Relaxed structures from a DFT study of one Mg atom on free-standing monolayer h-BN with a 21.8° tilt boundary of pentagons and heptagons, with B-B bonds

They can include metastable forms and reference structures, such as a clean host or a free molecule. Learned potentials proposed many of the starting structures, and made any amorphous part.

A slab (B48MgN48), relaxed in r2SCAN+rVV10:
97
Lattice="13.252 0 0 0 19.331 0 0 0 14" pbc="T T F"
N 3.394 9.658 4.593
N 10.019 9.658 4.59
B 4.256 8.548 4.697
B 10.882 8.548 4.692
N 12.255 8.94 4.749
B 4.256 10.761 4.748
B 10.882 10.761 4.743
N 5.629 8.94 4.755
B 1.999 9.653 4.849
B 8.625 9.653 4.85
N 5.629 10.369 4.787
N 12.255 10.369 4.781
N 3.764 7.254 4.899
N 10.39 7.255 4.894
B 2.339 7.126 5.047
B 8.965 7.127 5.048
B 0.021 7.967 4.96
B 6.647 7.967 4.966
N 1.43 8.288 4.975
N 8.056 8.289 4.978
N 1.43 11.013 5.029
N 8.056 11.012 5.032
B 0.021 11.334 5.025
B 6.647 11.333 5.031
N 3.765 12.046 5.002
N 10.391 12.045 4.997
N 6.152 6.588 5.139
N 12.778 6.587 5.13
B 2.339 12.172 5.143
B 8.965 12.171 5.144
B 4.739 6.241 5.165
B 11.366 6.241 5.158
N 6.152 12.707 5.248
N 12.779 12.708 5.239
N 1.869 5.787 5.312
N 8.495 5.79 5.317
B 4.74 13.053 5.286
B 11.366 13.053 5.278
B 0.458 5.51 5.366
B 7.083 5.513 5.377
N 1.869 13.505 5.437
N 8.495 13.502 5.442
B 9.449 4.723 5.55
N 4.258 4.923 5.48
N 10.885 4.924 5.472
B 0.458 13.782 5.489
B 7.083 13.779 5.501
B 2.822 4.72 5.55
N 4.258 14.367 5.616
N 10.885 14.367 5.608
B 5.209 3.861 5.732
B 11.835 3.861 5.719
N 6.614 4.172 5.669
N 13.241 4.167 5.651
B 2.822 14.571 5.683
B 9.449 14.568 5.682
N 6.615 15.119 5.795
N 13.241 15.124 5.777
B 11.835 15.432 5.841
N 2.343 3.414 5.909
N 8.97 3.417 5.911
B 5.209 15.431 5.854
N 4.745 2.526 6.049
N 11.371 2.527 6.038
B 0.922 3.115 5.952
B 7.549 3.121 5.966
N 2.344 15.88 6.034
N 8.97 15.876 6.036
B 0.923 16.181 6.063
B 7.549 16.174 6.078
N 4.745 16.772 6.145
N 11.371 16.771 6.134
B 12.281 1.391 6.247
B 3.318 2.397 6.22
B 9.944 2.4 6.215
B 5.656 1.39 6.261
N 0.438 1.771 6.276
N 7.066 1.775 6.288
B 3.318 16.906 6.316
B 9.944 16.902 6.312
N 0.438 17.533 6.349
B 5.657 17.914 6.317
B 12.281 17.913 6.303
N 7.066 17.529 6.361
N 5.108 19.32 6.428
N 11.733 19.32 6.426
B 8.062 0.822 6.637
B 1.43 0.824 6.68
N 2.837 1.168 6.7
N 9.461 1.17 6.689
N 9.462 18.148 6.745
B 1.431 18.494 6.718
B 8.062 18.494 6.674
B 3.668 19.324 6.663
B 10.291 19.324 6.66
N 2.837 18.15 6.756
Mg 0.73 0.05 9.41

A slab (B48MgN48), relaxed in r2SCAN+rVV10:
97
Lattice="13.252 0 0 0 19.331 0 0 0 14" pbc="T T F"
N 3.416 9.661 4.357
N 10.042 9.661 4.363
B 4.279 8.554 4.482
B 10.905 8.554 4.492
N 5.652 8.946 4.531
N 12.278 8.946 4.543
N 5.652 10.375 4.536
N 12.278 10.375 4.546
B 4.279 10.767 4.491
B 10.905 10.767 4.497
B 2.022 9.66 4.622
B 8.648 9.661 4.621
N 3.787 7.264 4.711
N 10.413 7.265 4.719
N 3.787 12.055 4.729
N 10.413 12.055 4.729
B 0.043 7.978 4.769
B 6.669 7.977 4.762
N 1.453 8.299 4.775
N 8.079 8.299 4.773
N 1.453 11.021 4.784
N 8.079 11.021 4.779
B 0.043 11.342 4.778
B 6.669 11.343 4.771
B 2.362 7.138 4.863
B 8.987 7.139 4.866
B 2.362 12.18 4.881
B 8.987 12.181 4.877
B 4.762 6.255 4.987
B 11.388 6.256 4.993
N 6.174 6.601 4.955
N 12.801 6.602 4.962
N 6.175 12.718 4.973
N 12.801 12.717 4.977
B 4.762 13.063 5.01
B 11.388 13.063 5.009
N 1.892 5.804 5.146
N 8.518 5.804 5.147
B 0.48 5.528 5.206
B 7.106 5.527 5.203
N 1.892 13.513 5.171
N 8.518 13.515 5.164
B 0.48 13.79 5.227
B 7.106 13.79 5.224
N 4.281 4.939 5.312
N 10.907 4.94 5.315
N 4.281 14.377 5.341
N 10.907 14.378 5.334
B 2.845 4.738 5.384
B 9.471 4.738 5.385
B 2.845 14.578 5.413
B 9.471 14.58 5.406
N 0.011 4.187 5.497
N 6.637 4.186 5.495
N 0.011 15.131 5.518
N 6.637 15.13 5.522
B 5.232 3.876 5.558
B 11.858 3.877 5.56
B 5.232 15.44 5.587
B 11.858 15.441 5.576
N 2.366 3.431 5.74
N 8.992 3.43 5.739
B 0.945 3.134 5.787
B 7.571 3.133 5.787
N 2.366 15.886 5.767
N 8.992 15.887 5.763
B 0.946 16.185 5.804
B 7.571 16.184 5.811
N 4.768 2.539 5.866
N 11.394 2.54 5.864
N 4.768 16.777 5.891
N 11.394 16.781 5.872
B 3.34 2.41 6.034
B 9.966 2.41 6.032
B 9.966 16.91 6.048
B 5.677 1.399 6.06
B 12.304 1.4 6.054
N 0.461 1.784 6.089
N 7.087 1.783 6.091
B 3.34 16.908 6.057
N 0.462 17.538 6.091
N 7.087 17.535 6.11
B 5.677 17.919 6.074
B 12.304 17.922 6.058
N 5.128 19.325 6.204
N 11.754 19.326 6.192
B 1.457 0.825 6.422
B 8.084 0.825 6.424
B 1.457 18.497 6.427
B 8.084 18.496 6.433
B 3.687 19.326 6.434
B 10.314 19.326 6.428
N 2.855 1.172 6.484
N 9.482 1.171 6.481
N 9.483 18.15 6.494
N 2.855 18.15 6.497
Mg 12.083 17.087 9.643

A slab (B48MgN48), relaxed in r2SCAN+rVV10:
97
Lattice="13.252 0 0 0 19.331 0 0 0 14" pbc="T T F"
N 3.395 9.662 4.589
N 10.021 9.662 4.584
B 4.258 8.557 4.732
B 10.884 8.557 4.726
B 4.258 10.771 4.703
B 10.884 10.77 4.698
N 5.631 8.95 4.775
N 12.257 8.949 4.768
B 2 9.664 4.845
B 8.627 9.664 4.844
N 5.631 10.378 4.756
N 12.257 10.378 4.751
N 3.766 12.062 4.918
N 10.392 12.062 4.913
N 3.766 7.271 4.975
N 10.392 7.271 4.97
B 0.022 7.982 5.007
B 6.648 7.983 5.011
N 1.432 8.304 5.014
N 8.058 8.304 5.015
N 1.432 11.028 4.984
N 8.058 11.027 4.985
B 0.022 11.35 4.971
B 6.648 11.349 4.976
B 2.341 7.144 5.118
B 8.967 7.145 5.117
B 2.341 12.19 5.067
B 8.967 12.188 5.067
B 11.367 6.262 5.246
N 6.154 6.608 5.219
N 12.78 6.607 5.211
N 6.154 12.727 5.161
N 12.78 12.728 5.153
B 4.741 13.073 5.192
B 11.367 13.073 5.185
B 4.741 6.262 5.253
N 1.871 13.526 5.343
N 8.497 13.524 5.346
N 1.871 5.809 5.404
N 8.497 5.811 5.407
B 0.459 13.803 5.396
B 7.085 13.801 5.406
B 0.459 5.532 5.458
B 7.085 5.535 5.467
N 4.26 14.389 5.516
N 10.886 14.389 5.508
B 2.824 4.743 5.647
B 9.451 4.745 5.646
N 4.26 4.946 5.577
N 10.886 4.947 5.571
B 2.824 14.593 5.584
B 9.451 14.59 5.583
N 13.243 4.19 5.745
N 6.616 15.141 5.699
N 13.243 15.146 5.682
B 5.211 3.883 5.821
B 11.837 3.883 5.81
N 6.616 4.194 5.761
B 5.21 15.452 5.762
B 11.837 15.453 5.75
N 2.345 15.9 5.941
N 8.972 15.897 5.941
B 0.924 3.135 6.036
B 7.551 3.141 6.049
N 2.345 3.435 6.002
N 8.972 3.438 6.003
B 0.924 16.199 5.979
B 7.551 16.193 5.992
N 4.747 2.544 6.121
N 11.372 2.545 6.111
N 4.747 16.789 6.071
N 11.372 16.788 6.061
B 3.319 16.92 6.243
B 9.946 16.916 6.238
B 5.658 1.403 6.303
B 12.283 1.405 6.29
N 0.439 1.785 6.332
N 7.068 1.789 6.343
B 3.319 2.411 6.292
B 9.946 2.415 6.288
N 0.439 17.546 6.294
N 7.068 17.542 6.303
B 5.658 17.927 6.273
B 12.282 17.925 6.26
N 5.11 -0.002 6.427
N 11.735 -0.002 6.426
B 8.063 18.498 6.644
B 1.432 0.827 6.709
B 8.064 0.826 6.665
N 2.839 1.171 6.743
N 9.463 1.173 6.731
N 2.839 18.152 6.713
N 9.463 18.151 6.701
B 1.432 18.496 6.688
B 3.67 19.328 6.662
B 10.293 19.328 6.66
Mg 0.735 19.306 9.416

A slab (B48MgN48), relaxed in r2SCAN+rVV10:
97
Lattice="13.252 0 0 0 19.331 0 0 0 14" pbc="T T F"
Mg 12.97 18.915 5.032
N 3.399 9.665 6.83
N 10.025 9.665 6.831
B 4.262 10.774 6.941
B 10.888 10.774 6.941
B 4.262 8.561 6.974
B 10.888 8.561 6.976
N 5.635 8.954 7.014
N 12.261 8.953 7.018
N 5.635 10.382 6.994
N 12.261 10.382 6.996
B 2.004 9.668 7.089
B 8.63 9.669 7.088
N 3.77 7.275 7.222
N 10.396 7.275 7.223
N 1.436 11.032 7.226
N 8.062 11.032 7.222
B 0.026 11.353 7.213
B 6.652 11.353 7.211
N 3.77 12.065 7.156
N 10.396 12.066 7.151
B 0.026 7.988 7.259
B 6.652 7.988 7.256
N 1.436 8.309 7.263
N 8.062 8.309 7.261
B 2.344 12.193 7.305
B 8.97 12.193 7.3
B 2.345 7.15 7.37
B 8.971 7.15 7.369
N 6.157 12.731 7.392
N 12.783 12.731 7.393
B 4.745 13.077 7.423
B 11.371 13.078 7.421
B 4.745 6.268 7.503
B 11.371 6.268 7.505
N 6.157 6.614 7.467
N 12.784 6.614 7.469
N 1.874 13.529 7.581
N 8.501 13.53 7.573
B 0.463 13.805 7.638
B 7.089 13.806 7.632
B 0.463 5.541 7.721
B 7.089 5.541 7.718
N 1.875 5.818 7.663
N 8.501 5.817 7.661
N 4.263 14.393 7.744
N 10.89 14.395 7.741
N 4.264 4.954 7.832
N 10.89 4.953 7.833
B 2.828 14.595 7.819
B 9.454 14.596 7.812
B 2.828 4.752 7.903
B 9.454 4.752 7.902
N 6.62 15.147 7.924
N 13.246 15.145 7.935
N 6.62 4.201 8.01
N 13.246 4.2 8.014
B 5.214 15.456 7.991
B 11.841 15.455 7.997
B 5.215 3.89 8.071
B 11.841 3.889 8.075
N 2.349 15.899 8.184
N 8.975 15.902 8.172
B 0.928 16.195 8.239
B 7.554 16.198 8.22
B 0.928 3.146 8.3
B 7.554 3.146 8.293
N 2.349 3.444 8.255
N 8.975 3.443 8.253
N 4.75 16.791 8.306
N 11.377 16.79 8.316
N 4.75 2.551 8.366
N 11.377 2.55 8.372
B 5.66 1.408 8.54
B 3.323 2.419 8.535
B 9.949 2.419 8.536
B 3.323 16.919 8.481
B 9.948 16.919 8.478
N 7.07 17.546 8.534
B 5.66 17.93 8.505
B 12.286 17.927 8.524
B 12.287 1.408 8.553
N 0.444 1.793 8.593
N 7.07 1.792 8.58
N 0.444 17.541 8.563
N 5.111 0.002 8.66
N 11.737 0.001 8.679
B 3.671 -0.001 8.895
B 10.295 -0.001 8.901
B 1.441 0.829 8.908
B 8.065 0.829 8.898
N 2.84 18.153 8.944
N 9.463 18.153 8.939
B 1.441 18.5 8.894
B 8.065 18.501 8.877
N 2.84 1.174 8.968
N 9.464 1.175 8.968

A slab (B48MgN48), relaxed in r2SCAN+rVV10:
97
Lattice="13.252 0 0 0 19.331 0 0 0 14" pbc="T T F"
Mg 2.339 0.036 5.159
N 3.386 9.65 6.672
N 10.012 9.65 6.67
B 4.249 8.545 6.819
B 10.875 8.545 6.819
N 5.621 10.367 6.839
N 12.248 10.367 6.838
B 4.249 10.758 6.785
B 10.875 10.759 6.782
N 5.621 8.938 6.861
N 12.248 8.938 6.861
B 1.991 9.653 6.933
B 8.617 9.653 6.931
N 3.757 12.051 6.997
N 10.383 12.051 6.994
N 3.757 7.26 7.07
N 10.383 7.261 7.071
B 0.013 7.973 7.105
B 6.639 7.973 7.105
N 1.423 8.294 7.109
N 8.049 8.294 7.108
N 1.423 11.017 7.07
N 8.049 11.017 7.068
B 0.013 11.338 7.057
B 6.639 11.338 7.057
B 2.331 12.178 7.148
B 8.958 12.178 7.146
B 2.331 7.135 7.219
B 8.957 7.135 7.219
N 6.144 12.716 7.237
N 12.771 12.716 7.237
N 6.144 6.599 7.319
N 12.771 6.599 7.32
B 4.732 13.063 7.267
B 11.358 13.062 7.266
B 4.732 6.253 7.355
B 11.358 6.254 7.357
N 1.862 13.515 7.422
N 8.488 13.514 7.42
N 1.862 5.803 7.517
N 8.488 5.804 7.517
B 0.45 13.791 7.481
B 7.076 13.791 7.479
B 0.45 5.527 7.575
B 7.076 5.527 7.574
N 4.251 14.38 7.587
N 10.877 14.379 7.586
N 4.251 4.94 7.69
N 10.877 4.941 7.69
B 2.815 14.581 7.66
B 9.441 14.581 7.658
B 2.815 4.737 7.761
B 9.441 4.739 7.76
N 6.607 15.132 7.772
N 13.233 15.131 7.775
B 5.201 15.442 7.838
B 11.828 15.441 7.838
B 5.201 3.876 7.932
B 11.828 3.877 7.932
N 6.607 4.187 7.87
N 13.234 4.188 7.873
N 2.336 15.887 8.023
N 8.962 15.887 8.017
N 2.336 3.43 8.119
N 8.962 3.431 8.114
B 0.915 16.183 8.074
B 7.541 16.183 8.069
N 4.737 2.538 8.231
N 11.364 2.538 8.227
B 0.915 3.133 8.16
B 7.541 3.132 8.154
N 4.737 16.776 8.157
N 11.364 16.776 8.152
B 3.31 16.905 8.329
B 9.936 16.905 8.319
B 5.647 1.394 8.402
B 12.274 1.394 8.402
N 0.431 1.78 8.449
N 7.057 1.778 8.441
B 3.31 2.405 8.402
B 9.936 2.406 8.393
N 0.431 17.529 8.393
N 7.057 17.53 8.385
B 5.647 17.915 8.36
B 12.273 17.915 8.358
N 5.097 19.318 8.522
N 11.724 19.318 8.515
B 1.428 18.485 8.734
B 8.053 18.486 8.725
B 10.283 19.315 8.743
B 1.428 0.814 8.762
B 8.053 0.814 8.753
N 2.827 1.161 8.841
N 9.452 1.16 8.821
N 2.827 18.137 8.8
N 9.452 18.139 8.779
B 3.658 19.315 8.761

A slab (B48MgN48), relaxed in r2SCAN+rVV10:
97
Lattice="13.252 0 0 0 19.331 0 0 0 14" pbc="T T F"
Mg 2.308 0.014 5.165
N 3.379 9.668 6.679
N 10.005 9.668 6.675
B 4.242 8.56 6.8
B 10.868 8.56 6.796
N 12.241 8.952 6.848
B 4.242 10.774 6.817
B 10.868 10.774 6.814
N 5.615 8.952 6.851
B 1.984 9.666 6.939
B 8.611 9.666 6.937
N 5.615 10.381 6.862
N 12.241 10.381 6.859
N 3.75 7.27 7.022
N 10.376 7.269 7.019
B 0.006 7.982 7.075
B 6.632 7.982 7.076
N 1.416 8.304 7.086
N 8.042 8.304 7.084
N 1.416 11.027 7.104
N 8.042 11.027 7.103
B 0.006 11.348 7.097
B 6.632 11.348 7.098
N 3.75 12.061 7.058
N 10.376 12.061 7.055
B 2.324 7.143 7.173
B 8.951 7.143 7.171
B 2.324 12.187 7.206
B 8.951 12.186 7.204
B 4.725 6.26 7.298
B 11.351 6.26 7.295
N 6.137 6.606 7.266
N 12.764 6.606 7.265
N 6.137 12.723 7.304
N 12.764 12.723 7.302
B 4.725 13.069 7.338
B 11.351 13.069 7.337
B 0.443 5.532 7.513
B 7.069 5.532 7.512
N 1.855 5.808 7.455
N 8.481 5.808 7.453
N 1.855 13.52 7.496
N 8.481 13.519 7.496
N 4.244 4.944 7.623
N 10.87 4.944 7.62
B 0.443 13.796 7.554
B 7.069 13.796 7.554
B 2.808 4.742 7.696
B 9.434 4.743 7.692
N 4.244 14.383 7.668
N 10.87 14.383 7.667
B 2.808 14.586 7.739
B 9.434 14.585 7.738
N 6.6 4.192 7.807
N 13.226 4.192 7.809
N 6.6 15.136 7.849
B 5.194 3.882 7.872
B 11.821 3.882 7.87
N 13.226 15.136 7.85
B 5.194 15.447 7.912
B 11.821 15.446 7.911
B 0.908 3.14 8.107
B 7.534 3.139 8.1
N 2.329 3.436 8.059
N 8.955 3.436 8.051
N 2.329 15.893 8.097
N 8.955 15.892 8.093
B 0.908 16.189 8.141
B 7.534 16.19 8.137
N 4.73 2.546 8.186
N 11.357 2.546 8.18
N 4.73 16.784 8.216
N 11.357 16.784 8.212
B 9.929 2.416 8.346
B 5.64 1.406 8.379
B 12.267 1.406 8.378
N 0.424 1.792 8.417
N 7.05 1.79 8.407
B 3.303 2.417 8.358
B 3.303 16.915 8.387
B 9.929 16.915 8.378
N 0.424 17.541 8.438
N 7.05 17.542 8.431
B 5.64 17.926 8.397
B 12.267 17.926 8.395
N 5.09 0.002 8.528
N 11.717 0.001 8.521
B 10.277 0.002 8.75
B 1.421 0.833 8.749
B 8.046 0.832 8.74
B 3.651 0.003 8.768
N 2.82 1.181 8.82
N 9.445 1.179 8.798
N 2.82 18.156 8.835
N 9.445 18.158 8.816
B 1.421 18.504 8.76
B 8.046 18.504 8.752
